Relaxed structures: Im-3m Fe(111) on I4/mmm VNi3(101)

4 cells of Fe(111) on 4 of VNi3(101), with [1-21] along [010]; the film is strained by −0.4% and −1.9% in the plane and +1.3% along its normal. The learned potential PET-MAD placed the film on the substrate, for up to three pairs of terminations. DFT then relaxed up to 6 Å on each side of the interface, with the rest of the substrate held and the rest of the film rigid, and the same atoms of each slab alone.

The interface (Fe56Ni48V16), relaxed in r2SCAN+rVV10:
120
Lattice="-6.968 0 0 0 -7.9173 0 0 0 38.4" pbc="T T F"
Ni -5.227 -7.709 7.501
Ni -1.743 -7.709 7.501
Ni -3.485 -3.75 7.501
Ni -0.001 -3.75 7.501
Ni -5.226 -5.332 8.117
Ni -1.742 -5.332 8.117
Ni -3.484 -1.373 8.117
Ni 0 -1.373 8.117
Ni -3.484 -6.916 8.905
Ni 0 -6.916 8.905
Ni -5.226 -2.957 8.905
Ni -1.742 -2.957 8.905
V -3.485 -4.585 9.608
V -0.001 -4.585 9.608
V -5.227 -0.627 9.608
V -1.743 -0.627 9.608
Ni -5.226 -6.178 10.466
Ni -1.742 -6.178 10.466
Ni -3.484 -2.22 10.466
Ni 0 -2.22 10.466
Ni -3.483 -7.771 11.216
Ni 0.001 -7.771 11.216
Ni -5.225 -3.812 11.216
Ni -1.741 -3.812 11.216
Ni -3.483 -5.418 11.996
Ni 0 -5.418 11.996
Ni -5.226 -1.459 11.996
Ni -1.742 -1.459 11.996
V -5.226 -7.025 12.755
V -1.742 -7.025 12.755
V -3.484 -3.066 12.755
V 0 -3.066 12.755
Ni -5.226 -4.662 13.537
Ni -1.742 -4.662 13.537
Ni -3.484 -0.704 13.537
Ni 0 -0.704 13.537
Ni -6.941 -6.253 14.309
Ni -3.496 -6.257 14.287
Ni -5.263 -2.321 14.31
Ni -1.708 -2.303 14.396
Ni -1.7 -7.818 15.034
Ni -5.238 -7.885 15.08
Ni -3.489 -3.896 15.077
Ni -6.953 -3.901 15.153
V -3.579 -1.604 15.828
V -1.692 -5.439 15.863
V -5.279 -5.54 15.953
V -6.903 -1.557 16.036
Ni -3.462 -7.09 16.479
Ni -6.884 -7.107 16.628
Ni -5.247 -3.128 16.694
Ni -1.709 -3.211 16.804
Ni -1.953 -0.911 17.18
Ni -3.558 -4.756 17.309
Ni -5.039 -0.702 17.552
Ni -6.878 -4.676 17.699
Ni -1.678 -6.499 17.965
Ni -3.533 -2.548 18.376
Ni -0.255 -0.584 18.637
Ni -4.02 -6.563 18.669
V -6.03 -2.635 18.965
V -6.252 -6.445 19.111
V -2.249 -4.552 19.221
V -2.681 -0.484 19.314
Fe -4.78 -4.511 19.902
Fe -1.346 -2.503 19.966
Fe -4.966 -0.602 20.054
Fe -1.391 -6.555 20.291
Fe -0.145 -4.495 20.803
Fe -3.685 -2.56 20.853
Fe -3.727 -6.487 20.993
Fe -0.229 -0.593 21.001
Fe -6.012 -6.49 21.704
Fe -2.493 -4.509 21.707
Fe -5.994 -2.566 21.661
Fe -2.552 -0.592 21.762
Fe -4.83 -4.52 22.51
Fe -1.336 -2.562 22.526
Fe -1.355 -6.502 22.618
Fe -4.862 -0.578 22.55
Fe -3.682 -6.505 23.409
Fe -0.174 -4.52 23.366
Fe -3.672 -2.556 23.367
Fe -0.194 -0.582 23.41
Fe -5.993 -6.505 24.21
Fe -2.498 -4.523 24.207
Fe -5.981 -2.558 24.198
Fe -2.511 -0.58 24.223
Fe -4.82 -4.527 25.026
Fe -1.333 -2.557 25.029
Fe -4.827 -0.576 25.037
Fe -1.34 -6.508 25.055
Fe -3.656 -6.51 25.846
Fe -0.172 -4.531 25.846
Fe -3.656 -2.552 25.846
Fe -0.172 -0.572 25.846
Fe -5.979 -6.51 26.681
Fe -2.495 -4.531 26.681
Fe -5.979 -2.552 26.681
Fe -2.495 -0.572 26.681
Fe -1.333 -6.51 27.516
Fe -4.817 -4.531 27.516
Fe -1.333 -2.552 27.516
Fe -4.817 -0.572 27.516
Fe -3.656 -6.51 28.35
Fe -0.172 -4.531 28.35
Fe -3.656 -2.552 28.35
Fe -0.172 -0.572 28.35
Fe -5.979 -6.51 29.185
Fe -2.495 -4.531 29.185
Fe -5.979 -2.552 29.185
Fe -2.495 -0.572 29.185
Fe -1.333 -6.51 30.02
Fe -4.817 -4.531 30.02
Fe -1.333 -2.552 30.02
Fe -4.817 -0.572 30.02
Fe -3.656 -6.51 30.854
Fe -0.172 -4.531 30.854
Fe -3.656 -2.552 30.854
Fe -0.172 -0.572 30.854

The strained slab of Im-3m Fe(111) alone (Fe56), relaxed in r2SCAN+rVV10:
56
Lattice="-6.968 0 0 0 -7.9173 0 0 0 24" pbc="T T F"
Fe -1.366 -6.521 6.742
Fe -4.85 -4.542 6.742
Fe -1.366 -2.562 6.742
Fe -4.85 -0.583 6.742
Fe -3.69 -6.521 7.534
Fe -0.206 -4.541 7.534
Fe -3.69 -2.562 7.534
Fe -0.206 -0.583 7.534
Fe -6.005 -6.52 8.194
Fe -2.521 -4.541 8.194
Fe -6.005 -2.562 8.194
Fe -2.521 -0.582 8.194
Fe -1.363 -6.52 9.131
Fe -4.847 -4.541 9.131
Fe -1.363 -2.562 9.131
Fe -4.847 -0.582 9.131
Fe -3.683 -6.52 9.956
Fe -0.2 -4.541 9.956
Fe -3.683 -2.561 9.956
Fe -0.2 -0.582 9.956
Fe -6.001 -6.52 10.774
Fe -2.517 -4.541 10.774
Fe -6.001 -2.562 10.774
Fe -2.517 -0.582 10.774
Fe -1.35 -6.52 11.614
Fe -4.834 -4.541 11.614
Fe -1.35 -2.562 11.614
Fe -4.834 -0.582 11.614
Fe -3.668 -6.52 12.417
Fe -0.184 -4.541 12.417
Fe -3.668 -2.562 12.417
Fe -0.184 -0.582 12.417
Fe -5.991 -6.52 13.252
Fe -2.507 -4.541 13.252
Fe -5.991 -2.562 13.252
Fe -2.507 -0.582 13.252
Fe -1.346 -6.52 14.087
Fe -4.83 -4.541 14.087
Fe -1.346 -2.562 14.087
Fe -4.83 -0.582 14.087
Fe -3.668 -6.52 14.921
Fe -0.184 -4.541 14.921
Fe -3.668 -2.562 14.921
Fe -0.184 -0.582 14.921
Fe -5.991 -6.52 15.756
Fe -2.507 -4.541 15.756
Fe -5.991 -2.562 15.756
Fe -2.507 -0.582 15.756
Fe -1.346 -6.52 16.591
Fe -4.83 -4.541 16.591
Fe -1.346 -2.562 16.591
Fe -4.83 -0.582 16.591
Fe -3.668 -6.52 17.425
Fe -0.184 -4.541 17.425
Fe -3.668 -2.562 17.425
Fe -0.184 -0.582 17.425

The interface (Fe56Ni48V16), relaxed in r2SCAN+rVV10:
120
Lattice="-6.968 0 0 0 -7.9173 0 0 0 38.4" pbc="T T F"
Ni -5.227 -5.368 7.47
Ni -1.742 -5.368 7.47
Ni -3.485 -1.41 7.47
Ni -0.001 -1.41 7.47
Ni -6.967 -6.959 8.246
Ni -3.483 -6.959 8.246
Ni -5.225 -3 8.246
Ni -1.741 -3 8.246
V -6.966 -4.564 8.871
V -3.482 -4.564 8.871
V -5.224 -0.606 8.871
V -1.74 -0.606 8.871
Ni -5.226 -6.182 9.756
Ni -1.742 -6.182 9.756
Ni -3.484 -2.224 9.756
Ni 0 -2.224 9.756
Ni -3.484 -7.774 10.516
Ni 0 -7.774 10.516
Ni -5.226 -3.816 10.516
Ni -1.742 -3.816 10.516
Ni -3.484 -5.406 11.265
Ni 0 -5.406 11.265
Ni -5.226 -1.448 11.265
Ni -1.742 -1.448 11.265
V -5.227 -7.015 12.053
V -1.743 -7.015 12.053
V -3.485 -3.057 12.053
V -0.001 -3.057 12.053
Ni -5.226 -4.662 12.821
Ni -1.742 -4.662 12.821
Ni -3.484 -0.704 12.821
Ni 0 -0.704 12.821
Ni -3.484 -6.258 13.603
Ni 0 -6.258 13.603
Ni -5.226 -2.3 13.603
Ni -1.742 -2.3 13.603
Ni -5.226 -7.872 14.395
Ni -1.74 -7.862 14.397
Ni -6.959 -3.884 14.385
Ni -3.506 -3.894 14.393
V -5.225 -5.494 15.148
V -1.747 -5.463 15.149
V -3.539 -1.56 15.164
V -6.94 -1.545 15.214
Ni -6.935 -7.104 15.91
Ni -3.501 -7.107 15.925
Ni -1.757 -3.134 15.911
Ni -5.244 -3.105 16.022
Ni -6.921 -4.731 16.693
Ni -1.841 -0.846 16.7
Ni -3.551 -4.733 16.75
Ni -5.185 -0.774 16.894
Ni -1.714 -6.357 17.339
Ni -5.151 -6.324 17.507
Ni -3.512 -2.366 17.59
Ni -0.085 -2.448 17.614
V -0.149 -0.168 18.11
V -1.86 -3.996 18.166
V -3.309 -7.729 18.356
V -5.285 -3.733 18.703
Ni -6.911 -5.71 18.827
Ni -1.847 -1.682 19.238
Ni -5.423 -7.673 19.53
Ni -2.183 -5.806 19.579
Fe -4.248 -1.787 19.935
Fe -4.43 -5.616 19.989
Fe -0.63 -3.684 20.096
Fe -0.867 -7.617 20.262
Fe -3.058 -3.696 20.783
Fe -6.565 -1.695 20.804
Fe -3.194 -7.698 20.966
Fe -6.621 -5.689 21.091
Fe -5.394 -3.67 21.637
Fe -1.928 -1.746 21.703
Fe -5.462 -7.68 21.849
Fe -1.989 -5.661 21.861
Fe -4.259 -1.741 22.533
Fe -0.81 -7.675 22.649
Fe -4.298 -5.655 22.572
Fe -0.761 -3.689 22.579
Fe -3.135 -7.665 23.423
Fe -3.098 -3.693 23.381
Fe -6.572 -1.731 23.398
Fe -6.597 -5.671 23.473
Fe -5.41 -3.691 24.227
Fe -1.936 -1.727 24.234
Fe -5.436 -7.664 24.279
Fe -1.957 -5.675 24.282
Fe -0.786 -7.664 25.101
Fe -4.266 -5.673 25.084
Fe -0.771 -3.691 25.079
Fe -4.253 -1.726 25.07
Fe -3.095 -7.658 25.894
Fe -6.58 -5.679 25.894
Fe -3.095 -3.7 25.894
Fe -6.58 -1.72 25.894
Fe -5.418 -7.658 26.729
Fe -1.934 -5.679 26.729
Fe -5.418 -3.7 26.729
Fe -1.934 -1.72 26.729
Fe -0.773 -7.658 27.564
Fe -4.257 -5.679 27.564
Fe -0.773 -3.7 27.564
Fe -4.257 -1.72 27.564
Fe -3.095 -7.658 28.398
Fe -6.58 -5.679 28.398
Fe -3.095 -3.7 28.398
Fe -6.58 -1.72 28.398
Fe -5.418 -7.658 29.233
Fe -1.934 -5.679 29.233
Fe -5.418 -3.7 29.233
Fe -1.934 -1.72 29.233
Fe -0.773 -7.658 30.068
Fe -4.257 -5.679 30.068
Fe -0.773 -3.7 30.068
Fe -4.257 -1.72 30.068
Fe -3.095 -7.658 30.902
Fe -6.58 -5.679 30.902
Fe -3.095 -3.7 30.902
Fe -6.58 -1.72 30.902

The interface (Fe56Ni48V16), relaxed in r2SCAN+rVV10:
120
Lattice="-6.968 0 0 0 -7.9173 0 0 0 38.4" pbc="T T F"
Ni -5.228 -4.6 7.463
Ni -1.744 -4.6 7.463
Ni -3.486 -0.641 7.463
Ni -0.002 -0.641 7.463
V -3.485 -6.124 8.199
V -0.001 -6.124 8.199
V -5.227 -2.165 8.199
V -1.743 -2.165 8.199
Ni -5.228 -7.7 8.899
Ni -1.744 -7.7 8.899
Ni -3.486 -3.741 8.899
Ni -0.002 -3.741 8.899
Ni -5.226 -5.358 9.714
Ni -1.742 -5.358 9.714
Ni -3.484 -1.399 9.714
Ni 0 -1.399 9.714
Ni -3.483 -6.942 10.488
Ni 0 -6.942 10.488
Ni -5.226 -2.984 10.488
Ni -1.742 -2.984 10.488
V -3.485 -4.578 11.289
V -0.001 -4.578 11.289
V -5.227 -0.619 11.289
V -1.743 -0.619 11.289
Ni -5.227 -6.187 12.048
Ni -1.742 -6.187 12.048
Ni -3.485 -2.229 12.048
Ni -0.001 -2.229 12.048
Ni -3.484 -7.792 12.818
Ni 0 -7.792 12.818
Ni -5.226 -3.833 12.818
Ni -1.742 -3.833 12.818
Ni -3.484 -5.429 13.6
Ni 0 -5.429 13.6
Ni -5.226 -1.47 13.6
Ni -1.742 -1.47 13.6
V -5.241 -7.032 14.399
V -1.733 -7.016 14.384
V -6.961 -3.09 14.385
V -3.486 -3.086 14.388
Ni -6.957 -0.706 15.138
Ni -3.492 -0.713 15.148
Ni -5.254 -4.694 15.157
Ni -1.72 -4.687 15.219
Ni -3.477 -6.289 15.903
Ni -5.227 -2.337 15.928
Ni -1.702 -2.316 15.893
Ni -0.003 -6.282 16.024
Ni -1.713 -7.857 16.679
Ni -3.561 -3.979 16.687
Ni -5.268 -7.894 16.758
Ni -6.901 -3.91 16.806
V -3.452 -1.607 17.384
V -6.906 -1.547 17.483
V -1.736 -5.566 17.627
V -5.231 -5.531 17.578
Ni -3.527 -7.096 18.147
Ni -1.858 -3.289 18.05
Ni -5.122 -3.048 18.372
Ni -6.952 -6.997 18.533
Ni -1.684 -0.908 18.861
Ni -3.564 -4.865 19.246
Ni -4.071 -1 19.517
Ni -0.257 -2.891 19.569
Fe -6.1 -4.939 19.864
Fe -2.34 -6.874 20.109
Fe -6.263 -0.851 20.068
Fe -2.716 -2.845 20.156
Fe -4.822 -6.822 20.695
Fe -1.408 -4.816 20.837
Fe -5.005 -2.931 20.932
Fe -1.471 -0.978 21.144
Fe -0.196 -6.824 21.58
Fe -3.725 -4.898 21.696
Fe -3.79 -0.897 21.837
Fe -0.286 -2.925 21.878
Fe -6.04 -4.898 22.518
Fe -2.55 -6.844 22.576
Fe -2.621 -2.918 22.627
Fe -6.09 -0.906 22.583
Fe -4.889 -6.853 23.357
Fe -1.392 -4.89 23.392
Fe -4.921 -2.912 23.422
Fe -1.419 -0.919 23.487
Fe -0.227 -6.85 24.215
Fe -3.726 -4.895 24.226
Fe -0.251 -2.917 24.287
Fe -3.749 -0.918 24.269
Fe -2.552 -6.858 25.07
Fe -6.04 -4.896 25.065
Fe -2.577 -2.913 25.09
Fe -6.053 -0.918 25.084
Fe -4.88 -6.867 25.889
Fe -1.397 -4.887 25.889
Fe -4.88 -2.908 25.889
Fe -1.397 -0.929 25.889
Fe -0.235 -6.867 26.724
Fe -3.719 -4.887 26.724
Fe -0.235 -2.908 26.724
Fe -3.719 -0.929 26.724
Fe -2.558 -6.867 27.558
Fe -6.042 -4.887 27.558
Fe -2.558 -2.908 27.558
Fe -6.042 -0.929 27.558
Fe -4.88 -6.867 28.393
Fe -1.397 -4.887 28.393
Fe -4.88 -2.908 28.393
Fe -1.397 -0.929 28.393
Fe -0.235 -6.867 29.228
Fe -3.719 -4.887 29.228
Fe -0.235 -2.908 29.228
Fe -3.719 -0.929 29.228
Fe -2.558 -6.867 30.062
Fe -6.042 -4.887 30.062
Fe -2.558 -2.908 30.062
Fe -6.042 -0.929 30.062
Fe -4.88 -6.867 30.897
Fe -1.397 -4.887 30.897
Fe -4.88 -2.908 30.897
Fe -1.397 -0.929 30.897
